Relaxed crystal structures

Cs2NiPdF8 (P4/mmm), relaxed in r2SCAN+U:
{"group": "P4/mmm", "cell": {"a": 5.636, "c": 6.456}, "sites": [["Cs", "2e", 0, 0.5, 0.5], ["Ni", "1a", 0, 0, 0], ["Pd", "1c", 0.5, 0.5, 0], ["F", "4j", 0.2573, 0.2573, 0], ["F", "2g", 0, 0, 0.2892], ["F", "2h", 0.5, 0.5, 0.2968]]}

K2Ni3F12 (P-4m2), relaxed in r2SCAN+U:
{"group": "P-4m2", "cell": {"a": 5.452, "c": 7.79}, "sites": [["K", "2g", 0, 0.5, 0.2711], ["Ni", "1a", 0, 0, 0], ["Ni", "1b", 0.5, 0.5, 0], ["Ni", "1d", 0, 0, 0.5], ["F", "4h", 0.2505, 0.2505, 0], ["F", "4i", 0.2282, 0.2282, 0.5], ["F", "2e", 0, 0, 0.2663], ["F", "2f", 0.5, 0.5, 0.2241]]}

KNiRhF6 (F-43m), relaxed in r2SCAN+U:
{"group": "F-43m", "cell": {"a": 7.958}, "sites": [["K", "4c", 0.25, 0.25, 0.25], ["Ni", "4a", 0, 0, 0], ["Rh", "4b", 0.5, 0.5, 0.5], ["F", "24f", 0.2507, 0, 0]]}

KNiAuF6 (I-4m2), relaxed in r2SCAN+U:
{"group": "I-4m2", "cell": {"a": 5.655, "c": 9.068}, "sites": [["K", "2c", 0, 0.5, 0.25], ["Ni", "2a", 0, 0, 0], ["Au", "2b", 0, 0, 0.5], ["F", "4e", 0, 0, 0.2065], ["F", "8g", 0.256, 0.256, 0]]}

KNiAuF6 (I-4m2), relaxed in HSE06:
{"group": "I-4m2", "cell": {"a": 5.702, "c": 9.265}, "sites": [["K", "2c", 0, 0.5, 0.25], ["Ni", "2a", 0, 0, 0], ["Au", "2b", 0, 0, 0.5], ["F", "4e", 0, 0, 0.202], ["F", "8g", 0.2611, 0.2611, 0]]}
